Relaxed crystal structures

Ba9Nb10O30 (P-1), relaxed in r2SCAN:
{"group": "P-1", "cell": {"a": 9.123, "b": 9.121, "c": 9.128, "alpha": 101.53, "beta": 113.55, "gamma": 90.03}, "sites": [["Ba", "1a", 0, 0, 0], ["Ba", "2i", 0.1978, 0.1052, 0.5001], ["Ba", "2i", 0.1984, 0.5984, 0.9946], ["Ba", "2i", 0.395, 0.6976, 0.4994], ["Ba", "2i", 0.3989, 0.1999, 0.0001], ["Nb", "2i", 0.0003, 0.2527, 0.7474], ["Nb", "2i", 0.1968, 0.8457, 0.746], ["Nb", "2i", 0.1979, 0.3526, 0.2529], ["Nb", "2i", 0.396, 0.4511, 0.7472], ["Nb", "2i", 0.4, 0.9497, 0.2499], ["O", "1e", 0.5, 0.5, 0], ["O", "1f", 0.5, 0, 0.5], ["O", "2i", 0.0005, 0.2466, 0.247], ["O", "2i", 0.0999, 0.0498, 0.7498], ["O", "2i", 0.1, 0.3003, 0.0001], ["O", "2i", 0.1011, 0.8047, 0.4997], ["O", "2i", 0.1016, 0.5511, 0.2462], ["O", "2i", 0.2, 0.8503, 0.25], ["O", "2i", 0.2033, 0.3477, 0.7536], ["O", "2i", 0.3004, 0.15, 0.2502], ["O", "2i", 0.2997, 0.8996, 0.9998], ["O", "2i", 0.3052, 0.3991, 0.5], ["O", "2i", 0.3045, 0.6526, 0.7532], ["O", "2i", 0.3999, 0.45, 0.2498], ["O", "2i", 0.3998, 0.9503, 0.7496], ["O", "2i", 0.4998, 0.7501, 0.2501]]}

Mg3Nb6O11 (P-3m1), relaxed in r2SCAN:
{"group": "P-3m1", "cell": {"a": 6.049, "c": 7.467}, "sites": [["Mg", "1a", 0, 0, 0], ["Mg", "2d", "1/3", "2/3", 0.0765], ["Nb", "6i", 0.1544, 0.8456, 0.653], ["O", "2d", "1/3", "2/3", 0.8123], ["O", "3f", 0.5, 0, 0.5], ["O", "6i", 0.1559, 0.8441, 0.1733]]}

InNb3O9 (P21), relaxed in r2SCAN:
{"group": "P2_1", "cell": {"a": 5.095, "b": 7.496, "c": 8.265, "beta": 91.67}, "sites": [["In", "2a", 0.0255, 0, 0.4447], ["Nb", "2a", 0.0096, 0.1989, 0], ["Nb", "2a", 0.4703, 0.7595, 0.6941], ["Nb", "2a", 0.482, 0.243, 0.7011], ["O", "2a", 0.1183, 0.9743, 0.9759], ["O", "2a", 0.1535, 0.6569, 0.7815], ["O", "2a", 0.1513, 0.2956, 0.7919], ["O", "2a", 0.248, 0.2903, 0.4734], ["O", "2a", 0.2661, 0.6808, 0.4715], ["O", "2a", 0.3224, 0.2919, 0.1246], ["O", "2a", 0.3306, 0.6679, 0.1184], ["O", "2a", 0.3201, 0.988, 0.6512], ["O", "2a", 0.3877, 0.9856, 0.3156]]}

InNb3O9 (Cc), relaxed in r2SCAN:
{"group": "Cc", "cell": {"a": 24.199, "b": 4.914, "c": 5.656, "beta": 107.54}, "sites": [["Nb", "4a", 0.0742, 0.2535, 0.262], ["In", "4a", 0.186, 0.2509, 0.7683], ["Nb", "4a", 0.3014, 0.2535, 0.2617], ["Nb", "4a", 0.4224, 0.2568, 0.7108], ["O", "4a", -0.0059, 0.1036, 0.2429], ["O", "4a", 0.0525, 0.5464, 0.4842], ["O", "4a", 0.1034, 0.055, 0.6354], ["O", "4a", 0.1532, 0.4046, 0.4024], ["O", "4a", 0.2281, 0.0829, 0.1344], ["O", "4a", 0.2747, 0.4439, 0.9061], ["O", "4a", 0.3332, 0.0646, 0.5614], ["O", "4a", 0.3813, 0.4404, 0.3287], ["O", "4a", 0.4339, 0.9559, 0.4853]]}

TaNb2O6 (P42/mnm), relaxed in r2SCAN:
{"group": "P4_2/mnm", "cell": {"a": 4.923, "c": 8.823}, "sites": [["Ta", "2a", 0, 0, 0], ["Nb", "4e", 0, 0, 0.3492], ["O", "4f", 0.2798, 0.2798, 0], ["O", "8j", 0.2983, 0.2983, 0.3363]]}

TaNb2O6 (P21/c), relaxed in r2SCAN:
{"group": "P2_1/c", "cell": {"a": 17.931, "b": 4.848, "c": 5.696, "beta": 121.72}, "sites": [["Ta", "4e", 0.0772, 0.9785, 0.0129], ["Nb", "4e", 0.4102, 0.9775, 0.0156], ["Nb", "4e", 0.7439, 0.9782, 0.0145], ["O", "4e", 0.0418, 0.2285, 0.2213], ["O", "4e", 0.3745, 0.2279, 0.221], ["O", "4e", 0.7084, 0.2286, 0.2193], ["O", "4e", 0.134, 0.6996, 0.2993], ["O", "4e", 0.4681, 0.6994, 0.2962], ["O", "4e", 0.8029, 0.6983, 0.2937]]}

NbO2 (P21/c), relaxed in r2SCAN:
{"group": "P2_1/c", "cell": {"a": 5.993, "b": 4.845, "c": 5.7, "beta": 121.81}, "sites": [["Nb", "4e", 0.2309, 0.9773, 0.0154], ["O", "4e", 0.1242, 0.2281, 0.2202], ["O", "4e", 0.4045, 0.6997, 0.2963]]}
